Relaxed structures from a DFT study of a Si dangling bond (backed by three N) near the interface of Si3N4 on the polar faces of Al0.25Ga0.75N

They can include metastable forms and reference structures, such as a clean host or a free molecule. Learned potentials proposed many of the starting structures, and made any amorphous part.

A periodic cell (Al20Ga55H20N146Si50, charge -1), relaxed in r2SCAN:
291
Lattice="11.4786 0 0 -0.4415 11.4701 0 -0.3003 -0.2072 23.7841" pbc="T T T"
H 7.25 10.314 0.021
N 10.195 1.197 0.474
N 0.04 6.631 0.544
N 9.171 4.408 0.675
N 6.987 1.969 0.792
N 3.825 2.711 0.836
N 0.746 3.522 0.844
N 6.059 5.027 0.795
N 2.116 8.898 0.842
N 10.555 9.678 0.819
N 4.298 11.081 0.778
N 8.296 7.361 0.919
N 5.231 8.046 0.926
N 1.63 0.414 0.956
N 3.086 5.806 0.982
N 7.461 10.416 1.004
Ga 8.733 2.504 1.225
Al 0.399 1.679 1.35
Ga 10.127 7.85 1.319
Al 9.24 10.967 1.304
Ga 6.531 0.275 1.424
Ga 3.357 0.898 1.429
Ga 5.693 3.211 1.356
Ga 10.939 4.87 1.393
Ga 7.8 5.555 1.421
Al 4.762 6.265 1.449
Ga 1.779 7.05 1.38
Al 0.831 10.185 1.41
Ga 2.575 4.09 1.457
Ga 6.977 8.622 1.533
Ga 3.897 9.33 1.487
N 8.786 2.513 3.249
N 9.221 10.935 3.228
N 0.351 1.753 3.271
N 10.959 4.844 3.311
N 10.095 7.84 3.288
N 0.853 10.073 3.324
N 6.521 0.2 3.375
N 3.484 0.95 3.383
N 5.655 3.311 3.354
N 2.569 4.049 3.411
N 7.821 5.543 3.365
N 4.814 6.329 3.386
N 1.725 7.114 3.381
N 6.942 8.61 3.449
N 3.888 9.32 3.42
Ga 1.678 0.444 3.909
Ga 10.089 1.241 3.933
Ga 6.989 2.014 3.915
Ga 9.193 4.286 3.94
Al 3.036 5.827 3.913
Ga 10.538 9.645 3.921
Ga 3.903 2.75 3.979
Ga 0.798 3.517 3.96
Al 6.08 5.049 3.957
Ga -0.042 6.607 3.986
Ga 8.324 7.334 3.964
Al 5.209 8.075 4.008
Al 2.131 8.855 3.994
Ga 7.449 10.429 3.961
Ga 4.337 11.141 4.028
N 2.991 5.841 5.849
N 1.688 0.458 5.889
N 10.092 1.224 5.892
N 6.984 1.954 5.899
N 3.89 2.747 5.93
N 0.769 3.542 5.92
N 9.248 4.297 5.899
N 6.102 5.04 5.854
N -0.037 6.556 5.942
N 8.331 7.358 5.909
N 5.186 8.13 5.893
N 2.159 8.852 5.899
N 10.53 9.649 5.878
N 7.418 10.453 5.919
N 4.364 11.127 5.985
Al 6.544 0.212 6.524
Ga 8.756 2.497 6.505
Ga 5.666 3.256 6.524
Ga 2.565 4.049 6.515
Al 10.977 4.8 6.517
Ga 7.868 5.554 6.488
Ga 4.77 6.316 6.507
Al 1.716 7.093 6.486
Ga 10.107 7.871 6.526
Ga 6.973 8.641 6.497
Al 3.889 9.365 6.52
Ga 0.826 10.144 6.543
Ga 9.206 10.914 6.536
Ga 3.448 0.962 6.557
Ga 0.38 1.736 6.551
N 6.534 0.214 8.432
N 10.989 4.789 8.416
N 7.824 5.552 8.429
N 1.723 7.095 8.379
N 6.943 8.624 8.446
N 3.919 9.328 8.412
N 3.418 0.999 8.525
N 0.414 1.698 8.527
N 8.755 2.501 8.451
N 5.628 3.282 8.488
N 2.608 4.005 8.482
N 4.825 6.314 8.472
N 10.103 7.91 8.471
N 0.843 10.19 8.52
N 9.209 10.913 8.492
Ga 9.196 4.311 9.024
Al 6.104 5.031 9.045
Ga -0.041 6.601 9.023
Ga 8.312 7.357 9.01
Al 5.219 8.088 9.024
Ga 10.084 1.234 9.105
Ga 6.978 1.997 9.087
Al 3.896 2.755 9.098
Ga 0.839 3.515 9.128
Ga 3.019 5.813 9.085
Ga 2.151 8.856 9.109
Ga 7.425 10.407 9.08
Ga 4.307 11.133 9.062
Al 1.714 0.451 9.165
Ga 10.556 9.691 9.187
N 9.193 4.313 10.948
N 6.127 5.001 10.941
N -0.018 6.642 10.947
N 8.342 7.38 10.92
N 5.209 8.088 10.913
N 3.901 2.764 10.999
N 2.964 5.842 11.034
N 7.429 10.411 11.044
N 4.262 11.049 11.004
N 1.683 0.451 11.09
N 10.066 1.295 11.051
N 7.038 1.981 11.06
N 0.817 3.494 11.13
N 2.179 8.806 11.078
N 10.556 9.754 11.208
Ga 10.966 4.867 11.525
Ga 6.463 0.169 11.59
Al 8.785 2.58 11.576
Ga 5.668 3.229 11.629
Ga 7.859 5.62 11.582
Ga 4.782 6.274 11.555
Ga 10.097 7.899 11.601
Ga 6.982 8.595 11.561
Al 3.927 9.268 11.606
Ga 3.471 0.967 11.709
Al 0.35 1.706 11.651
Al 1.669 7.071 11.675
Ga 2.604 4.058 11.782
Ga 9.129 11.025 11.757
Ga 0.943 10.116 11.87
H 0.227 1.507 13.227
H 3.696 1.119 13.283
N 6.096 0.019 13.422
N 8.945 2.947 13.382
N 6.981 8.284 13.447
N 10.794 5.203 13.45
N 8.075 5.771 13.498
N 5.009 6.116 13.451
N 1.394 7.153 13.546
N 9.992 7.818 13.494
N 4.058 8.697 13.554
N 5.577 3.147 13.724
N 2.954 4.283 13.653
N 9.025 -0.003 13.8
N 1.574 9.83 13.813
H 6.551 3.4 13.937
H -0.015 4.536 13.871
Si 9.15 4.567 13.935
Si 8.395 7.418 14.009
Si 5.489 7.624 14.046
H 4.259 9.631 13.951
Si -0.213 6.843 14.118
Si 4.555 4.664 14.212
H 0.452 2.653 14.294
Si 2.384 8.343 14.319
H 9.325 10.973 14.353
Si 5.614 1.351 14.458
Si 6.96 11.188 14.485
Si 8.846 1.724 14.564
N 0.556 3.395 14.998
N 7.269 1.391 15.143
Si 2.177 3.906 15.121
Si 0.898 10.605 15.109
N 1.53 0.807 15.371
N 10.672 10.651 15.529
N 9.207 4.32 15.601
N 3.375 2.744 15.7
N 8.465 7.86 15.715
N 4.663 0.471 15.768
N 10.105 1.839 15.76
N 5.689 7.663 15.755
N 6.591 10.185 15.788
N 4.708 4.847 15.94
N -0.383 6.794 15.867
Si 10.623 3.46 16.028
N 2.809 8.045 16.005
Si -0.095 0.809 16.136
Si 3.027 1.185 16.139
H 9.041 5.108 16.214
N 1.953 5.261 16.243
Si 7.037 8.597 16.3
N 1.284 10.019 16.747
Si 4.544 3.356 16.835
Si 9.806 7.584 16.754
Si 4.373 7.929 16.756
Si 5.272 10.873 16.788
H 6.444 2.086 16.942
Si 0.504 5.755 17.007
Si 3.444 5.402 17.061
Si -0.366 10.2 17.152
N 4.242 9.581 17.376
N 11.083 4.21 17.466
Si 2.51 9.167 17.456
N 5.7 2.381 17.578
H 6.821 6.054 17.687
N 2.591 1.355 17.782
N 10.297 8.919 17.791
N -0.139 0.319 17.858
N 9.405 6.432 17.943
N 6.832 0.134 18.04
N 3.491 4.007 18.044
N 4.057 6.706 17.961
N 7.082 8.782 18.007
H 2.032 0.621 18.189
N 0.611 6.753 18.439
H 8.712 2.15 18.6
Si 7.93 5.986 18.653
Si 7.362 10.376 18.74
Si 2.703 2.727 18.798
Si 10.062 3.892 18.906
Si 5.873 1.3 19.029
N 9.656 2.209 18.971
N 8.361 4.422 19.181
Si 10.575 6.509 19.23
N 2.111 8.852 19.19
Si 10.365 0.686 19.276
N 8.979 10.678 19.351
Si 10.108 9.297 19.498
Si 6.509 8.132 19.575
Si 4.297 6.269 19.703
N 4.974 -0.093 19.818
N 1.35 3.028 19.846
Si 1.614 7.268 19.795
N 3.903 2.266 19.917
N 10.949 4.972 19.93
N 5.435 4.889 19.995
N 2.569 5.861 20.127
N 7.511 6.873 20.093
N 4.899 7.935 20.116
N 6.428 2.465 20.248
N 9.908 7.771 20.172
N 6.649 9.758 20.18
Si 7.144 4.032 20.328
N 2.148 0.324 20.364
N -0.025 9.894 20.445
Si 1.723 10.065 20.44
Si 1.15 4.657 20.48
Si 4.919 3.371 20.648
Si 3.784 0.733 20.654
Si 4.785 9.727 20.666
Si 1.132 1.595 20.919
N 10.992 0.934 20.992
H -0.385 10.708 20.961
Si 8.699 7.374 21.329
N 0.713 7.37 21.415
H 0.165 8.229 21.37
N 3.134 9.87 21.542
Si 7.268 10.101 21.776
N 8.371 0.292 22.006
N 7.372 4.333 22.013
N 0.783 4.829 22.192
N 9.561 6.04 22.219
N 8.232 8.765 22.172
N 4.066 0.944 22.332
H 7.56 0.855 22.291
N 4.459 3.67 22.261
N 5.535 10.153 22.267
Si 9.81 1.265 22.371
N 1.656 2.281 22.411
N 10.121 3.035 22.382
Si -0.158 6.242 22.502
Si 8.94 4.406 22.671
Si 5.613 5.079 22.744
Si 4.05 10.83 22.812
Si 3.427 2.432 22.894
Si 0.368 3.347 22.901
H 1.894 8.666 23.604
H 10.196 9.446 23.579
H 7.92 7.292 23.691
H 4.972 7.808 23.684

A periodic cell (Al20Ga55H20N146Si50, net moment 1 μB), relaxed in r2SCAN:
291
Lattice="11.4786 0 0 -0.4415 11.4701 0 -0.3003 -0.2072 23.7841" pbc="T T T"
H 7.267 10.324 0.016
N 10.195 1.202 0.473
N 0.041 6.633 0.539
N 9.174 4.41 0.677
N 6.988 1.984 0.777
N 3.827 2.714 0.835
N 0.748 3.523 0.838
N 6.087 5.038 0.76
N 2.123 8.9 0.835
N 10.561 9.683 0.815
N 4.302 11.081 0.776
N 1.634 0.418 0.941
N 3.096 5.807 0.942
N 8.304 7.374 0.915
N 5.242 8.044 0.897
N 7.466 10.426 1.001
Ga 8.739 2.501 1.238
Ga 10.139 7.86 1.327
Al 9.248 10.97 1.308
Ga 6.534 0.281 1.42
Ga 3.357 0.893 1.437
Al 0.403 1.68 1.352
Ga 5.684 3.191 1.389
Ga 10.95 4.874 1.398
Ga 7.834 5.576 1.438
Al 4.76 6.273 1.439
Ga 1.789 7.051 1.372
Al 0.838 10.19 1.408
Ga 2.576 4.099 1.455
Ga 6.985 8.634 1.535
Ga 3.901 9.331 1.488
N 8.788 2.517 3.248
N 9.226 10.939 3.227
N 0.356 1.756 3.268
N 5.66 3.323 3.35
N 10.963 4.847 3.309
N 10.101 7.844 3.287
N 0.86 10.078 3.319
N 6.526 0.209 3.367
N 3.489 0.955 3.382
N 2.574 4.058 3.402
N 7.824 5.549 3.362
N 4.822 6.331 3.364
N 1.734 7.114 3.368
N 6.946 8.615 3.443
N 3.896 9.321 3.414
Ga 1.682 0.446 3.917
Ga 10.095 1.243 3.938
Ga 6.995 2.016 3.927
Ga 9.2 4.288 3.947
Al 3.041 5.831 3.92
Ga 10.545 9.651 3.925
Ga 3.901 2.756 3.984
Ga 0.803 3.519 3.963
Al 6.085 5.059 3.967
Ga -0.034 6.611 3.988
Ga 8.33 7.344 3.971
Al 5.215 8.079 4.008
Al 2.136 8.858 3.992
Ga 7.454 10.436 3.964
Ga 4.343 11.144 4.03
N 2.998 5.845 5.846
N 1.692 0.461 5.89
N 10.096 1.228 5.891
N 6.986 1.959 5.898
N 3.894 2.752 5.927
N 0.774 3.545 5.918
N 9.251 4.301 5.897
N 6.105 5.044 5.853
N -0.032 6.559 5.939
N 8.334 7.361 5.908
N 5.19 8.131 5.888
N 2.163 8.853 5.894
N 10.535 9.653 5.877
N 7.421 10.457 5.916
N 4.368 11.13 5.981
Al 6.546 0.214 6.528
Ga 8.76 2.5 6.51
Ga 5.668 3.261 6.531
Ga 2.568 4.052 6.52
Al 10.981 4.803 6.52
Ga 7.872 5.558 6.493
Ga 4.773 6.321 6.514
Al 1.72 7.096 6.489
Ga 10.112 7.875 6.529
Ga 6.976 8.644 6.501
Al 3.892 9.366 6.521
Ga 0.83 10.146 6.547
Ga 9.21 10.917 6.539
Ga 3.452 0.965 6.56
Ga 0.384 1.739 6.556
N 6.536 0.216 8.432
N 10.991 4.791 8.416
N 7.826 5.554 8.43
N 1.726 7.097 8.379
N 6.945 8.626 8.445
N 3.922 9.329 8.411
N 3.422 1.002 8.524
N 0.417 1.701 8.527
N 8.757 2.503 8.452
N 5.631 3.285 8.489
N 2.611 4.007 8.482
N 4.827 6.316 8.474
N 10.106 7.911 8.471
N 0.846 10.192 8.52
N 9.212 10.915 8.491
Ga 9.199 4.312 9.027
Al 6.107 5.033 9.049
Ga -0.039 6.603 9.025
Ga 8.314 7.36 9.013
Al 5.222 8.091 9.028
Ga 10.087 1.236 9.108
Ga 6.98 1.998 9.09
Al 3.898 2.757 9.101
Ga 0.841 3.518 9.131
Ga 3.021 5.815 9.089
Ga 2.154 8.858 9.111
Ga 7.427 10.409 9.082
Ga 4.309 11.135 9.064
Al 1.718 0.454 9.168
Ga 10.559 9.693 9.188
N 6.128 5.002 10.943
N -0.017 6.643 10.948
N 8.343 7.381 10.922
N 5.21 8.088 10.915
N 3.902 2.765 11.002
N 9.194 4.313 10.95
N 2.965 5.842 11.037
N 7.43 10.411 11.044
N 4.262 11.049 11.005
N 1.687 0.454 11.093
N 10.068 1.296 11.053
N 7.039 1.981 11.062
N 0.818 3.495 11.132
N 2.179 8.806 11.079
N 10.558 9.755 11.208
Ga 10.966 4.867 11.525
Ga 6.464 0.167 11.589
Al 8.786 2.579 11.578
Ga 5.669 3.23 11.63
Ga 7.86 5.621 11.582
Ga 4.783 6.273 11.556
Ga 10.098 7.901 11.601
Ga 6.983 8.596 11.562
Al 3.928 9.268 11.606
Ga 3.475 0.969 11.71
Al 0.351 1.707 11.654
Al 1.67 7.071 11.676
Ga 2.604 4.058 11.783
Ga 9.13 11.025 11.755
Ga 0.943 10.117 11.868
H 0.227 1.509 13.231
H 3.721 1.125 13.288
N 6.093 0.009 13.421
N 8.941 2.946 13.385
N 6.978 8.284 13.45
N 10.792 5.202 13.452
N 8.073 5.771 13.497
N 5.006 6.112 13.454
N 1.393 7.151 13.548
N 9.991 7.819 13.495
N 4.056 8.694 13.557
N 5.575 3.143 13.726
N 2.952 4.278 13.658
N 9.021 -0.003 13.802
N 1.573 9.831 13.816
H 6.548 3.394 13.941
H -0.017 4.535 13.871
Si 9.146 4.566 13.934
Si 8.394 7.417 14.006
Si 5.487 7.621 14.043
H 4.259 9.629 13.95
Si -0.215 6.842 14.116
Si 4.555 4.658 14.212
H 0.445 2.653 14.294
Si 2.382 8.343 14.317
Si 5.604 1.344 14.447
H 9.321 10.972 14.353
Si 6.956 11.183 14.484
Si 8.838 1.722 14.565
N 0.551 3.391 15.003
N 7.259 1.385 15.144
Si 2.172 3.901 15.121
Si 0.894 10.605 15.109
N 1.523 0.807 15.376
N 10.668 10.649 15.532
N 9.201 4.321 15.602
N 3.369 2.741 15.709
N 8.463 7.858 15.714
N 4.657 0.465 15.77
N 10.094 1.838 15.768
N 5.686 7.656 15.756
N 6.587 10.178 15.789
N 4.709 4.839 15.945
N -0.384 6.793 15.869
Si 10.615 3.459 16.026
N 2.805 8.045 16.008
Si -0.102 0.809 16.136
Si 3.021 1.179 16.142
H 9.041 5.115 16.208
N 1.95 5.254 16.25
Si 7.034 8.589 16.296
Si 9.804 7.585 16.749
Si 4.54 3.348 16.838
Si 4.369 7.929 16.751
N 1.282 10.023 16.75
Si 5.266 10.865 16.778
H 6.426 2.069 16.925
Si 0.499 5.753 17.006
Si 3.444 5.397 17.057
Si -0.369 10.199 17.152
N 4.242 9.577 17.387
N 11.073 4.21 17.468
Si 2.506 9.166 17.453
N 5.699 2.37 17.58
H 6.807 6.046 17.693
N 2.592 1.354 17.79
N 10.297 8.917 17.794
N -0.148 0.316 17.861
N 9.397 6.434 17.941
N 6.851 0.122 18.032
N 4.056 6.703 17.958
N 7.08 8.768 18.01
N 3.498 4.007 18.058
H 2.032 0.619 18.195
N 0.604 6.747 18.443
H 8.75 2.137 18.489
Si 7.926 5.993 18.648
Si 7.369 10.361 18.736
Si 2.67 2.735 18.793
Si 10.06 3.886 18.906
Si 5.913 1.279 19.009
N 9.639 2.205 18.978
N 8.352 4.428 19.192
Si 10.565 6.511 19.226
N 2.105 8.85 19.191
Si 10.358 0.684 19.276
N 8.975 10.671 19.362
Si 10.108 9.296 19.497
Si 6.499 8.126 19.575
Si 4.27 6.284 19.686
N 4.976 -0.062 19.811
N 1.296 3.029 19.824
Si 1.602 7.269 19.796
N 10.926 4.977 19.933
N 3.811 2.303 19.979
N 5.422 4.915 20.048
N 2.561 5.862 20.132
N 7.498 6.863 20.101
N 4.892 7.926 20.133
N 6.396 2.479 20.23
N 9.9 7.77 20.172
N 6.638 9.755 20.175
Si 7.115 4.042 20.295
N 2.138 0.32 20.364
Si 1.715 10.064 20.436
Si 1.122 4.655 20.471
N -0.031 9.889 20.454
Si 4.891 3.37 20.617
Si 3.771 0.742 20.651
Si 4.78 9.739 20.66
Si 1.123 1.597 20.907
N 10.983 0.937 20.996
H -0.391 10.703 20.969
Si 8.694 7.374 21.324
N 0.704 7.371 21.418
H 0.161 8.234 21.376
N 3.135 9.878 21.531
Si 7.26 10.096 21.773
N 8.365 0.286 22.014
N 7.355 4.315 22.03
N 0.773 4.83 22.185
N 9.547 6.031 22.217
N 8.208 8.75 22.176
N 4.066 0.941 22.331
N 4.501 3.638 22.272
N 5.529 10.151 22.263
H 7.562 0.83 22.352
Si 9.805 1.258 22.373
N 1.662 2.294 22.396
N 10.11 3.037 22.378
Si -0.162 6.244 22.502
Si 8.961 4.406 22.687
Si 5.755 4.769 22.779
Si 4.047 10.828 22.811
Si 3.413 2.408 22.9
Si 0.368 3.351 22.898
H 1.897 8.671 23.597
H 10.208 9.452 23.575
H 7.944 7.322 23.688
H 4.974 7.888 23.659

A periodic cell (Al20Ga55H20N146Si50, net moment 1 μB), relaxed in r2SCAN:
291
Lattice="11.4786 0 0 -0.4415 11.4701 0 -0.3003 -0.2072 23.7841" pbc="T T T"
H 7.122 10.475 0.029
N 7.05 2.58 0.272
N 10.162 1.235 0.473
N 0.051 6.657 0.533
N 9.244 4.5 0.662
N 0.762 3.526 0.843
N 6.115 5.035 0.751
N 2.081 8.887 0.841
N 10.511 9.708 0.814
N 4.223 11.01 0.766
N 1.589 0.413 0.939
N 3.806 2.676 0.856
N 3.09 5.794 0.945
N 8.287 7.418 0.908
N 5.229 8.035 0.877
N 7.378 10.523 1.008
Ga 8.757 2.61 1.153
Ga 10.125 7.874 1.319
Al 9.191 11.001 1.303
Ga 3.318 0.855 1.439
Al 0.38 1.69 1.355
Ga 10.989 4.908 1.398
Ga 7.828 5.61 1.425
Al 4.787 6.228 1.367
Ga 1.788 7.04 1.379
Al 0.798 10.185 1.407
Ga 6.373 0.315 1.509
Ga 5.637 3.018 1.54
Ga 2.584 4.086 1.46
Ga 6.957 8.677 1.513
Ga 3.863 9.278 1.494
N 8.732 2.5 3.171
N 9.201 10.928 3.224
N 0.332 1.754 3.27
N 10.959 4.837 3.309
N 4.824 6.312 3.336
N 10.094 7.837 3.282
N 0.841 10.066 3.319
N 3.465 0.93 3.39
N 5.654 3.286 3.421
N 2.573 4.04 3.409
N 7.825 5.545 3.357
N 1.725 7.098 3.373
N 6.935 8.605 3.428
N 3.877 9.296 3.42
N 6.505 0.169 3.453
Ga 1.653 0.433 3.922
Ga 10.064 1.239 3.912
Ga 9.185 4.276 3.92
Al 3.046 5.818 3.908
Ga 10.527 9.643 3.922
Ga 6.989 1.976 3.977
Ga 3.868 2.725 4.015
Ga 0.795 3.514 3.966
Al 6.085 5.057 3.955
Ga -0.045 6.603 3.99
Ga 8.322 7.338 3.961
Al 5.206 8.056 3.997
Al 2.117 8.841 3.995
Ga 7.447 10.404 3.983
Ga 4.304 11.113 4.061
N 6.099 5.032 5.847
N 2.994 5.833 5.842
N 1.677 0.45 5.894
N 10.078 1.223 5.872
N 6.984 1.944 5.927
N 3.882 2.734 5.947
N 0.767 3.535 5.919
N 9.243 4.281 5.878
N -0.042 6.549 5.94
N 8.327 7.35 5.902
N 5.183 8.116 5.883
N 2.151 8.842 5.897
N 10.524 9.644 5.876
N 7.415 10.437 5.934
N 4.348 11.113 6.005
Al 6.536 0.193 6.538
Ga 8.758 2.492 6.521
Ga 5.66 3.253 6.537
Ga 2.559 4.045 6.526
Al 10.971 4.792 6.514
Ga 7.867 5.545 6.484
Ga 4.768 6.308 6.513
Al 1.713 7.082 6.487
Ga 10.102 7.866 6.527
Ga 6.967 8.626 6.506
Al 3.882 9.346 6.528
Ga 0.819 10.133 6.55
Ga 9.202 10.91 6.54
Ga 3.435 0.949 6.578
Ga 0.368 1.73 6.552
N 6.529 0.204 8.441
N 10.984 4.781 8.412
N 7.823 5.543 8.423
N 1.722 7.085 8.378
N 6.939 8.614 8.45
N 3.916 9.315 8.417
N 3.414 0.991 8.536
N 0.409 1.692 8.525
N 8.754 2.494 8.459
N 5.625 3.276 8.494
N 2.605 3.998 8.486
N 4.823 6.305 8.473
N 10.101 7.903 8.469
N 0.84 10.182 8.522
N 9.208 10.909 8.492
Ga 9.194 4.305 9.03
Ga -0.044 6.594 9.022
Ga 8.311 7.348 9.012
Al 5.218 8.079 9.032
Ga 10.083 1.227 9.115
Ga 6.975 1.988 9.094
Al 3.892 2.749 9.107
Ga 0.835 3.509 9.132
Al 6.104 5.024 9.05
Ga 3.017 5.806 9.091
Ga 2.147 8.846 9.113
Ga 7.424 10.398 9.084
Ga 4.302 11.122 9.07
Al 1.709 0.445 9.172
Ga 10.553 9.685 9.189
N 6.128 4.995 10.944
N -0.017 6.636 10.946
N 8.342 7.373 10.921
N 5.21 8.08 10.918
N 3.901 2.758 11.006
N 9.193 4.308 10.952
N 2.965 5.835 11.039
N 7.43 10.405 11.046
N 4.261 11.042 11.011
N 1.682 0.448 11.096
N 10.067 1.29 11.058
N 7.038 1.975 11.065
N 0.817 3.489 11.133
N 2.178 8.8 11.08
N 10.556 9.748 11.207
Ga 10.967 4.862 11.526
Ga 6.463 0.161 11.592
Al 8.785 2.575 11.581
Ga 5.668 3.224 11.633
Ga 7.859 5.615 11.585
Ga 4.783 6.267 11.56
Ga 10.098 7.894 11.599
Ga 6.983 8.59 11.562
Al 3.927 9.261 11.608
Ga 3.472 0.961 11.715
Al 0.35 1.702 11.659
Al 1.67 7.065 11.676
Ga 2.604 4.052 11.787
Ga 9.13 11.019 11.759
Ga 0.942 10.111 11.869
H 0.23 1.508 13.238
H 3.711 1.116 13.291
N 6.1 0.011 13.426
N 8.946 2.945 13.387
N 6.984 8.283 13.45
N 10.797 5.201 13.452
N 8.077 5.77 13.499
N 5.012 6.11 13.456
N 1.399 7.152 13.548
N 9.996 7.816 13.493
N 4.062 8.693 13.556
N 5.582 3.142 13.729
N 2.959 4.275 13.661
N 9.029 -0.004 13.804
N 1.58 9.834 13.814
H 6.555 3.393 13.939
H -0.011 4.536 13.871
Si 9.151 4.566 13.935
H 4.266 9.629 13.948
Si 8.399 7.416 14.006
Si 5.494 7.62 14.045
Si -0.209 6.842 14.114
Si 4.562 4.657 14.216
H 0.453 2.657 14.297
Si 2.388 8.345 14.317
H 9.33 10.973 14.355
Si 5.616 1.346 14.454
Si 6.964 11.184 14.486
Si 8.848 1.722 14.568
N 0.56 3.395 15.007
N 7.27 1.386 15.149
Si 2.182 3.901 15.126
Si 0.91 10.616 15.107
N 1.542 0.817 15.386
N 10.684 10.661 15.528
N 9.207 4.324 15.604
N 3.382 2.744 15.716
N 8.473 7.861 15.712
N 4.67 0.469 15.776
N 10.104 1.842 15.769
N 5.697 7.658 15.757
N 6.597 10.179 15.791
N 4.72 4.841 15.948
N -0.373 6.796 15.866
Si 10.622 3.464 16.029
N 2.816 8.05 16.007
Si -0.088 0.819 16.136
Si 3.038 1.185 16.157
H 9.048 5.12 16.208
N 1.962 5.256 16.253
Si 7.044 8.591 16.298
Si 9.817 7.593 16.744
N 1.298 10.033 16.747
Si 4.553 3.352 16.846
Si 4.38 7.93 16.753
Si 5.279 10.867 16.782
H 6.435 2.068 16.924
Si 0.51 5.756 17.004
Si 3.455 5.398 17.061
Si -0.353 10.21 17.148
Si 2.518 9.169 17.447
N 4.255 9.579 17.389
N 11.08 4.217 17.468
N 5.713 2.373 17.584
H 6.819 6.062 17.695
N 2.63 1.36 17.812
N 10.312 8.926 17.785
N -0.131 0.327 17.861
N 9.411 6.445 17.938
N 6.869 0.125 18.033
N 4.066 6.706 17.959
N 7.095 8.771 18.012
N 3.511 4.01 18.064
H 2.076 0.621 18.22
N 0.618 6.751 18.439
H 8.749 2.147 18.519
Si 7.942 6.005 18.644
Si 7.385 10.364 18.738
Si 2.687 2.747 18.814
Si 10.07 3.894 18.907
Si 5.947 1.287 19.011
N 9.651 2.214 18.984
N 8.363 4.441 19.189
Si 10.58 6.521 19.222
N 2.117 8.851 19.177
Si 10.374 0.692 19.274
N 8.991 10.679 19.357
Si 10.125 9.307 19.487
Si 6.514 8.129 19.577
Si 4.289 6.277 19.687
N 4.993 -0.033 19.817
N 1.286 3.033 19.816
Si 1.621 7.272 19.788
N 10.935 4.988 19.933
N 3.784 2.352 20.056
N 5.43 4.925 20.052
N 2.574 5.861 20.129
N 7.517 6.869 20.105
N 4.908 7.926 20.131
N 6.41 2.497 20.221
N 9.916 7.785 20.163
N 6.649 9.761 20.177
Si 7.12 4.07 20.293
N 2.158 0.323 20.364
N -0.013 9.897 20.44
Si 1.731 10.065 20.421
Si 1.129 4.66 20.468
Si 3.786 0.763 20.662
Si 4.916 3.395 20.657
Si 4.791 9.739 20.651
Si 1.141 1.603 20.906
N 11.001 0.938 20.997
H -0.372 10.709 20.96
Si 8.717 7.389 21.318
N 0.727 7.384 21.408
H 0.181 8.246 21.364
N 3.143 9.845 21.511
Si 7.267 10.094 21.781
N 8.377 0.288 22.006
N 7.45 4.258 22.022
N 0.794 4.843 22.186
N 9.583 6.057 22.198
N 8.224 8.756 22.177
H 7.573 0.843 22.326
N 4.652 3.509 22.348
N 5.53 10.136 22.265
N 4.05 0.883 22.352
Si 9.819 1.268 22.361
N 1.696 2.306 22.392
N 10.163 3.043 22.377
Si -0.132 6.265 22.5
Si 9.047 4.433 22.666
Si 4.022 10.772 22.809
Si 3.441 2.364 22.914
Si 0.407 3.359 22.903
Si 6.18 3.783 23.16
H 4.955 7.916 23.642
H 1.861 8.657 23.604
H 10.158 9.47 23.573
H 7.932 7.353 23.679
